Relaxed structures from a DFT study of F on O's site in amorphous In-Zn oxide (In:Zn = 1:1)

They can include metastable forms and reference structures, such as a clean host or a free molecule. Learned potentials proposed many of the starting structures, and made any amorphous part.

A periodic cell (FIn36O89Zn36, charge +1), relaxed in r2SCAN:
162
Lattice="12.8149 0 0 0 12.8149 0 0 0 12.8149" pbc="T T T"
O 1.852 2.074 0.014
O 11.142 11.916 0.35
O 1.131 11.593 0.466
O 3.005 9.232 0.574
In 5.198 12.612 0.612
In 9.671 10.424 0.657
O 6.455 1.512 0.775
Zn 4.884 8.951 0.862
O 8.867 3.709 1.101
Zn 7.599 5.149 1.269
In 4.645 5.494 1.272
O 0.623 6.373 1.309
Zn 11.791 1.938 1.362
O 5.55 10.72 1.364
O 3.848 3.479 1.473
O 11.593 3.852 1.494
O 8.288 6.937 1.481
In 10.433 7.126 1.539
Zn 12.584 12.306 1.623
In 8.335 0.822 1.67
O 5.539 7.442 1.834
Zn 2.182 10.491 1.764
O 10.711 9.089 1.915
In 2.304 2.022 2.131
O 8.617 11.634 2.057
O 4.113 0.857 2.332
O 0.399 1.165 2.402
O 10.17 1.429 2.488
In 5.534 2.513 2.467
O 6.2 4.574 2.502
Zn 1.626 7.262 2.692
Zn 6.929 10.921 2.686
In 9.86 3.549 2.95
In 12.692 4.959 2.873
Zn 7.286 7.819 2.87
O 3.347 6.217 2.958
O 1.111 9.078 2.962
O 10.711 5.885 3.12
O 12.035 11.48 3.224
O 1.505 3.57 3.312
Zn 11.997 9.531 3.329
O 7.218 1.549 3.379
O 2.552 11.471 3.455
Zn 4.713 7.333 3.634
Zn 10.51 12.706 3.723
O 7.464 9.448 3.865
Zn 4.072 12.621 4.049
O 11.55 3.502 4.173
O 0.889 6.138 4.309
O 5.927 11.767 4.29
Zn 0.168 2.21 4.361
O 8.543 4.433 4.408
In 2.784 4.766 4.417
F 4.097 9.034 4.439
Zn 2.211 9.752 4.392
O 4.633 3.638 4.549
In 6.429 4.819 4.532
O 6.395 6.946 4.47
In 0.69 12.206 4.566
Zn 9.777 6.099 4.744
O 1.745 1.161 4.828
O 11.801 0.62 5.066
O 11.205 9.641 5.108
O 9.168 12.198 5.094
In 7.294 0.442 5.183
In 9.189 9.882 5.213
In 5.87 9.993 5.453
O 9.2 7.659 5.695
O 4.345 0.815 5.787
O 1.189 10.529 5.801
Zn 5.058 2.603 6.15
Zn 11.301 3.602 6.085
O 7.089 2.321 6.215
O 2.813 5.69 6.298
In 0.63 5.967 6.418
O 0.317 3.882 6.466
In 8.515 3.856 6.541
O 10.241 5.209 6.471
In 7.234 7.336 6.472
Zn 2.484 1.074 6.561
O 6.732 5.194 6.575
Zn 12.432 9.545 6.578
O 7.615 9.74 6.584
In 10.652 0.274 6.77
O 10.112 2.336 7.037
O 5.404 8.152 7.045
O 4.567 10.665 6.951
O 12.364 7.609 7.159
O 6.915 12.685 7.239
Zn 3.698 7.236 7.273
Zn 2.584 10.517 7.256
Zn 4.901 12.508 7.289
In 10.338 7.037 7.588
O 2.46 8.65 7.742
O 9.881 11.398 7.715
O 12.452 0.649 7.832
Zn 0.301 2.457 7.819
O 2.286 2.705 7.862
Zn 7.957 11.222 7.907
O 2.475 12.388 7.854
O 5.122 3.029 8.062
Zn 2.624 4.654 8.119
Zn 5.641 4.933 8.194
O 8.242 6.848 8.232
Zn 5.326 9.556 8.427
O 12.747 10.17 8.426
In 6.898 1.789 8.464
O 8.248 3.684 8.604
O 1.055 5.814 8.591
O 4.002 5.925 8.734
O 10.155 8.66 9.019
O 5.009 0.522 9.06
In 1.001 8.03 9.051
In 0.75 12.204 9.072
O 8.747 0.892 9.343
In 3.509 1.904 9.316
In 9.981 2.591 9.258
O 7.184 9.994 9.326
In 10.865 10.563 9.318
O 12.04 3.078 9.419
Zn 8.216 8.411 9.371
O 10.635 5.911 9.45
Zn 12.376 5.08 9.567
In 8.411 5.419 9.864
O 6.242 5.462 10.013
O 4.62 10.162 10.158
O 1.671 1.012 10.309
Zn 4.75 12.124 10.432
O 11.695 12.182 10.428
O 6.654 2.237 10.646
O 1.379 10.791 10.635
O 3.709 3.412 10.679
In 4.462 6.626 10.716
O 2.633 7.752 10.744
O 0.005 7.642 10.844
Zn 7.71 0.423 10.9
Zn 5.571 3.848 10.899
In 10.709 7.603 10.892
O 8.537 7.239 10.966
In 0.517 2.559 11.138
O 9.37 3.814 11.061
In 6.527 10.01 11.348
In 2.973 9.756 11.395
O 0.227 4.644 11.471
O 10.791 9.674 11.559
O 6.409 12.069 11.595
Zn 10.652 0.435 11.757
O 5.661 8.077 11.877
In 12.527 10.78 11.895
Zn 2.032 0.18 12.134
In 1.283 6.472 12.127
O 3.712 12.124 12.064
O 11.611 2.083 12.213
In 7.79 2.891 12.286
O 8.889 0.972 12.388
In 10.958 4.262 12.384
O 3.363 5.652 12.386
Zn 3.156 3.542 12.465
O 10.752 6.313 12.548
Zn 7.532 7.596 12.571
O 6.311 4.574 12.655
O 7.996 9.514 12.709

A periodic cell (FIn36O89Zn36, charge +1), relaxed in HSE06:
162
Lattice="12.8149 0 0 0 12.8149 0 0 0 12.8149" pbc="T T T"
O 1.846 2.09 0.006
O 11.137 11.91 0.353
O 3.019 9.268 0.536
O 1.118 11.612 0.46
In 5.211 12.603 0.607
In 9.671 10.43 0.66
O 6.453 1.485 0.776
Zn 4.888 8.96 0.849
O 8.782 3.641 1.181
Zn 7.572 5.127 1.298
In 4.625 5.49 1.291
O 0.671 6.317 1.288
Zn 11.755 1.966 1.362
O 5.568 10.727 1.362
O 3.847 3.48 1.47
O 11.539 3.882 1.483
O 8.264 6.923 1.471
In 10.39 7.12 1.541
Zn 12.584 12.315 1.633
In 8.331 0.839 1.679
Zn 2.169 10.495 1.741
O 5.512 7.439 1.833
O 10.687 9.077 1.903
O 8.602 11.648 2.03
In 2.299 2.035 2.112
O 4.098 0.877 2.333
O 0.386 1.196 2.372
In 5.537 2.503 2.434
O 10.16 1.425 2.508
O 6.159 4.564 2.522
Zn 1.61 7.239 2.689
Zn 6.932 10.931 2.704
In 12.683 4.946 2.861
Zn 7.258 7.808 2.868
O 1.104 9.062 2.94
In 9.849 3.541 2.963
O 3.347 6.21 2.976
O 10.718 5.908 3.122
O 12.045 11.483 3.231
O 1.508 3.566 3.31
Zn 11.981 9.532 3.317
O 7.184 1.526 3.381
O 2.543 11.467 3.445
Zn 4.711 7.333 3.642
Zn 10.502 12.699 3.747
O 7.459 9.439 3.865
Zn 4.063 12.631 4.043
O 11.55 3.495 4.157
Zn 0.154 2.173 4.32
O 0.872 6.114 4.298
O 5.923 11.765 4.311
O 8.537 4.42 4.413
In 2.778 4.762 4.415
Zn 2.209 9.748 4.358
In 6.423 4.806 4.542
O 6.394 6.922 4.47
F 4.1 9.029 4.453
O 4.622 3.671 4.595
In 0.683 12.18 4.588
Zn 9.772 6.09 4.747
O 1.716 1.128 4.838
O 11.794 0.593 5.087
O 11.182 9.636 5.101
O 9.148 12.185 5.1
In 7.294 0.439 5.19
In 9.175 9.866 5.199
In 5.875 10.002 5.467
O 9.187 7.652 5.7
O 4.33 0.819 5.796
O 1.191 10.5 5.784
Zn 11.292 3.607 6.07
O 7.104 2.315 6.223
Zn 5.067 2.594 6.158
O 2.794 5.703 6.284
In 0.627 5.96 6.404
O 0.29 3.898 6.494
In 8.511 3.855 6.55
O 10.224 5.205 6.473
In 7.234 7.321 6.47
Zn 2.474 1.066 6.566
O 6.744 5.191 6.576
Zn 12.429 9.526 6.568
O 7.621 9.755 6.574
In 10.667 0.288 6.799
O 10.114 2.34 7.044
O 5.42 8.152 7.033
O 4.571 10.662 6.957
O 12.355 7.585 7.144
O 6.909 12.696 7.247
Zn 3.707 7.238 7.278
Zn 2.578 10.504 7.253
Zn 4.894 12.512 7.293
In 10.332 7.028 7.588
O 12.463 0.656 7.845
Zn 0.302 2.47 7.84
O 2.461 8.64 7.763
O 9.893 11.44 7.759
O 2.456 12.369 7.848
O 2.296 2.708 7.865
Zn 7.971 11.232 7.895
O 5.146 3.026 8.074
Zn 2.631 4.669 8.1
Zn 5.66 4.929 8.21
O 8.246 6.854 8.229
Zn 5.349 9.564 8.423
O 12.754 10.174 8.417
In 6.902 1.788 8.47
O 8.262 3.707 8.613
O 1.058 5.814 8.575
O 4.02 5.927 8.736
In 1.005 7.994 9.036
O 10.18 8.659 9.012
O 4.989 0.533 9.066
In 0.754 12.207 9.072
In 3.517 1.926 9.316
In 9.972 2.615 9.259
O 7.189 9.985 9.321
In 10.893 10.556 9.315
O 8.744 0.93 9.353
O 12.022 3.082 9.436
O 10.639 5.919 9.448
Zn 8.248 8.417 9.368
Zn 12.382 5.083 9.556
In 8.419 5.435 9.865
O 6.251 5.471 10.031
O 4.622 10.16 10.164
O 1.669 1.028 10.301
Zn 4.755 12.122 10.437
O 11.7 12.182 10.429
O 1.383 10.805 10.644
O 6.683 2.25 10.654
O 3.73 3.409 10.683
In 4.475 6.622 10.72
O 2.645 7.732 10.749
O 0.022 7.587 10.814
Zn 7.708 0.447 10.922
Zn 5.588 3.847 10.914
In 10.731 7.608 10.887
O 8.567 7.239 10.961
In 0.509 2.546 11.135
O 9.385 3.845 11.087
In 6.538 10.013 11.333
In 2.966 9.737 11.358
O 0.245 4.632 11.461
O 10.838 9.669 11.542
O 6.418 12.056 11.583
Zn 10.657 0.441 11.771
O 5.675 8.089 11.863
In 12.53 10.809 11.893
Zn 2.04 0.192 12.128
In 1.303 6.459 12.117
O 3.729 12.179 12.07
O 11.614 2.098 12.21
In 7.814 2.905 12.289
In 11.012 4.297 12.348
O 8.893 0.989 12.401
O 3.386 5.657 12.385
Zn 3.158 3.546 12.46
O 10.773 6.335 12.556
Zn 7.545 7.608 12.552
O 6.317 4.554 12.668
O 8.028 9.524 12.664

A periodic cell (FIn36O89Zn36, charge -1), relaxed in r2SCAN:
162
Lattice="12.8149 0 0 0 12.8149 0 0 0 12.8149" pbc="T T T"
O 1.889 2.105 0.038
O 11.172 11.927 0.349
O 1.155 11.594 0.474
O 3.039 9.285 0.571
In 5.251 12.631 0.602
In 9.67 10.448 0.674
O 6.47 1.535 0.76
Zn 4.913 9.013 0.875
O 8.893 3.666 1.087
Zn 7.585 5.103 1.175
O 5.63 10.755 1.344
Zn 11.829 1.979 1.386
In 4.564 5.618 1.422
O 0.772 6.348 1.359
O 8.26 6.885 1.421
O 3.854 3.54 1.527
O 11.618 3.894 1.496
In 10.362 7.164 1.552
Zn 12.61 12.331 1.62
In 8.37 0.923 1.652
O 10.873 9.106 1.764
Zn 2.174 10.474 1.806
O 5.51 7.519 1.884
O 8.651 11.746 1.982
In 2.327 2.063 2.163
O 4.131 0.888 2.33
O 0.431 1.185 2.409
O 10.213 1.473 2.496
In 5.557 2.555 2.453
O 6.197 4.626 2.453
Zn 7.036 10.892 2.664
Zn 1.676 7.298 2.792
In 9.867 3.596 2.95
In 12.713 4.99 2.878
Zn 7.261 7.792 2.851
O 1.116 9.116 2.966
O 10.705 5.922 3.125
O 3.446 6.346 3.104
O 12.059 11.508 3.224
Zn 12.012 9.551 3.306
O 7.271 1.654 3.368
O 1.535 3.604 3.356
O 8.028 9.415 3.418
O 2.615 11.411 3.525
Zn 10.549 12.748 3.718
Zn 4.67 7.794 3.79
Zn 4.127 12.623 4.019
O 11.567 3.521 4.16
O 6.021 11.832 4.204
O 0.874 6.141 4.338
Zn 0.199 2.239 4.41
O 8.534 4.474 4.395
In 2.821 4.831 4.445
O 4.661 3.655 4.535
In 6.409 4.905 4.493
O 6.414 6.995 4.473
Zn 2.263 9.687 4.469
In 0.716 12.196 4.585
O 1.77 1.159 4.828
Zn 9.752 6.137 4.751
In 7.323 0.462 5.144
O 11.835 0.631 5.092
O 11.21 9.637 5.078
In 9.176 9.84 5.116
O 9.203 12.241 5.078
F 3.058 8.092 5.211
In 5.564 9.932 5.156
O 9.204 7.677 5.746
O 4.37 0.803 5.78
O 1.167 10.543 5.831
Zn 5.075 2.613 6.136
Zn 11.266 3.584 6.067
O 7.099 2.316 6.217
O 7.412 9.731 6.3
O 2.765 5.572 6.385
In 0.607 5.93 6.438
O 0.281 3.836 6.475
In 8.481 3.896 6.529
O 10.245 5.212 6.462
In 7.174 7.416 6.478
Zn 2.517 1.052 6.56
O 6.706 5.204 6.554
Zn 12.403 9.56 6.574
In 10.599 0.244 6.753
O 4.545 10.604 6.922
O 10.084 2.327 7.006
O 12.369 7.614 7.165
Zn 4.962 12.436 7.23
O 6.946 12.678 7.203
Zn 3.592 7.219 7.288
Zn 2.568 10.508 7.276
O 5.399 7.895 7.426
In 10.331 7.042 7.59
Zn 7.877 11.088 7.736
O 9.819 11.331 7.669
Zn 0.27 2.411 7.823
O 12.361 0.631 7.878
O 2.25 2.655 7.888
O 2.433 12.391 7.865
O 2.502 8.705 7.967
O 5.113 3.033 8.053
Zn 5.57 4.996 8.147
Zn 2.571 4.596 8.172
O 8.247 6.825 8.207
In 6.907 1.77 8.425
Zn 5.258 9.506 8.426
O 12.684 10.179 8.435
O 8.265 3.677 8.592
O 1.008 5.812 8.606
O 3.907 5.853 8.808
O 5.008 0.483 8.996
O 10.137 8.65 9.028
In 0.937 8.039 9.075
In 0.715 12.193 9.082
In 10.004 2.585 9.223
O 8.799 0.882 9.303
In 3.512 1.857 9.306
O 7.182 9.961 9.258
In 10.8 10.579 9.322
O 12.055 3.075 9.437
Zn 8.193 8.368 9.364
O 10.632 5.921 9.46
Zn 12.354 5.072 9.591
In 8.397 5.408 9.844
O 6.232 5.458 9.97
O 4.625 10.182 10.174
O 1.655 0.995 10.336
Zn 4.774 12.141 10.425
O 11.689 12.178 10.434
O 6.669 2.184 10.576
O 1.369 10.765 10.636
O 3.729 3.334 10.704
In 4.474 6.612 10.72
Zn 7.763 0.392 10.843
Zn 5.589 3.815 10.82
O 2.627 7.713 10.827
In 10.695 7.614 10.909
O 12.808 7.664 10.888
O 9.408 3.814 11.032
O 8.532 7.216 10.964
In 0.556 2.58 11.164
In 6.548 10.008 11.3
In 2.974 9.736 11.38
O 0.244 4.661 11.486
O 10.771 9.705 11.522
O 6.45 12.067 11.555
Zn 10.69 0.453 11.763
O 5.67 8.086 11.866
In 12.526 10.768 11.904
O 3.752 12.202 12.059
Zn 2.05 0.2 12.169
O 11.644 2.101 12.236
In 7.821 2.871 12.21
In 1.312 6.481 12.158
O 8.914 0.984 12.347
In 10.958 4.275 12.389
O 3.432 5.641 12.432
Zn 3.244 3.558 12.499
O 6.416 4.471 12.545
O 10.788 6.33 12.576
Zn 7.517 7.606 12.56
O 8.032 9.518 12.652

A periodic cell (FIn36O89Zn36, charge -1), relaxed in HSE06:
162
Lattice="12.8149 0 0 0 12.8149 0 0 0 12.8149" pbc="T T T"
O 1.889 2.126 0.026
O 11.163 11.916 0.356
O 3.05 9.332 0.529
O 1.141 11.623 0.472
In 5.278 12.62 0.592
In 9.649 10.471 0.706
O 6.46 1.511 0.762
Zn 4.912 9.022 0.865
O 8.741 3.503 1.231
Zn 7.564 5.052 1.209
O 0.807 6.302 1.334
O 5.646 10.76 1.339
Zn 11.782 2.014 1.383
O 8.24 6.847 1.409
O 3.852 3.545 1.53
O 11.538 3.934 1.474
In 4.517 5.631 1.468
In 10.324 7.16 1.547
Zn 12.606 12.35 1.631
In 8.364 0.983 1.674
O 10.831 9.097 1.76
Zn 2.165 10.483 1.784
O 5.475 7.521 1.89
O 8.621 11.792 1.965
In 2.323 2.079 2.14
O 4.109 0.91 2.338
O 0.413 1.23 2.376
In 5.554 2.546 2.424
O 10.216 1.465 2.529
O 6.143 4.626 2.464
Zn 7.032 10.914 2.686
Zn 1.643 7.28 2.796
Zn 7.236 7.789 2.836
In 12.699 4.977 2.858
O 1.102 9.107 2.936
In 9.858 3.59 2.972
O 10.703 5.942 3.12
O 3.425 6.35 3.134
O 12.069 11.518 3.231
O 1.535 3.608 3.344
Zn 11.995 9.56 3.286
O 7.215 1.632 3.389
O 8.045 9.409 3.375
O 2.603 11.407 3.52
Zn 10.539 12.741 3.748
Zn 4.674 7.794 3.814
Zn 4.115 12.634 4.016
O 11.573 3.521 4.142
O 6.011 11.826 4.233
O 0.842 6.12 4.324
Zn 0.178 2.194 4.35
O 8.525 4.457 4.406
In 2.81 4.824 4.448
Zn 2.239 9.684 4.442
In 6.406 4.896 4.496
O 6.428 6.975 4.47
O 4.651 3.691 4.58
In 0.708 12.176 4.61
O 1.742 1.133 4.835
Zn 9.745 6.123 4.751
O 11.83 0.609 5.115
O 11.181 9.636 5.062
In 9.155 9.798 5.088
O 9.189 12.248 5.106
In 7.316 0.454 5.159
F 3.023 8.105 5.219
In 5.55 9.933 5.175
O 9.192 7.664 5.748
O 4.356 0.811 5.791
O 1.152 10.522 5.822
Zn 5.09 2.608 6.144
Zn 11.264 3.588 6.052
O 7.118 2.305 6.243
O 7.42 9.728 6.286
O 2.743 5.583 6.371
In 0.601 5.93 6.419
O 0.255 3.86 6.514
In 8.476 3.897 6.544
O 10.23 5.206 6.461
In 7.169 7.402 6.476
Zn 2.507 1.047 6.564
O 6.716 5.197 6.551
Zn 12.383 9.552 6.559
In 10.6 0.255 6.777
O 4.544 10.604 6.935
O 10.09 2.333 7.012
O 12.352 7.598 7.145
Zn 4.952 12.442 7.237
O 6.938 12.677 7.218
Zn 3.592 7.223 7.311
Zn 2.559 10.49 7.274
O 5.409 7.888 7.426
In 10.319 7.027 7.588
Zn 7.898 11.088 7.721
O 9.834 11.364 7.721
Zn 0.272 2.416 7.837
O 12.364 0.634 7.891
O 2.26 2.658 7.895
O 2.404 12.369 7.851
O 2.495 8.699 8.003
O 5.139 3.029 8.066
Zn 2.569 4.612 8.151
Zn 5.585 4.993 8.158
O 8.25 6.825 8.204
In 6.917 1.76 8.431
Zn 5.282 9.509 8.423
O 12.69 10.166 8.431
O 8.291 3.703 8.609
O 1.009 5.827 8.58
O 3.918 5.847 8.814
O 4.984 0.491 9.005
In 0.894 8.027 9.029
O 10.16 8.645 9.013
In 0.719 12.198 9.084
In 10.006 2.605 9.22
O 8.81 0.914 9.307
In 3.531 1.888 9.307
O 7.189 9.949 9.256
In 10.827 10.568 9.332
Zn 8.223 8.37 9.358
O 12.048 3.081 9.454
O 10.644 5.927 9.458
Zn 12.368 5.075 9.561
In 8.406 5.422 9.852
O 6.243 5.468 9.979
O 4.63 10.173 10.186
O 1.664 1.008 10.323
Zn 4.786 12.132 10.43
O 11.703 12.183 10.437
O 6.709 2.179 10.57
O 1.376 10.782 10.65
O 3.764 3.334 10.712
In 4.494 6.596 10.728
Zn 5.627 3.802 10.824
O 0.015 7.615 10.85
Zn 7.774 0.401 10.856
In 10.72 7.623 10.898
O 2.654 7.68 10.851
O 8.566 7.216 10.956
O 9.449 3.844 11.064
In 0.563 2.562 11.155
In 2.962 9.7 11.333
In 6.564 10.001 11.29
O 0.282 4.652 11.467
O 10.825 9.703 11.486
O 6.47 12.044 11.538
Zn 10.702 0.46 11.777
O 5.692 8.09 11.856
In 12.531 10.801 11.906
In 1.34 6.479 12.143
O 3.783 12.282 12.062
Zn 2.065 0.21 12.162
O 11.661 2.116 12.23
In 7.874 2.87 12.194
In 11.061 4.326 12.322
O 8.924 0.991 12.356
O 3.468 5.641 12.444
Zn 3.255 3.565 12.497
O 6.498 4.448 12.509
Zn 7.538 7.607 12.544
O 10.807 6.357 12.577
O 8.072 9.522 12.616
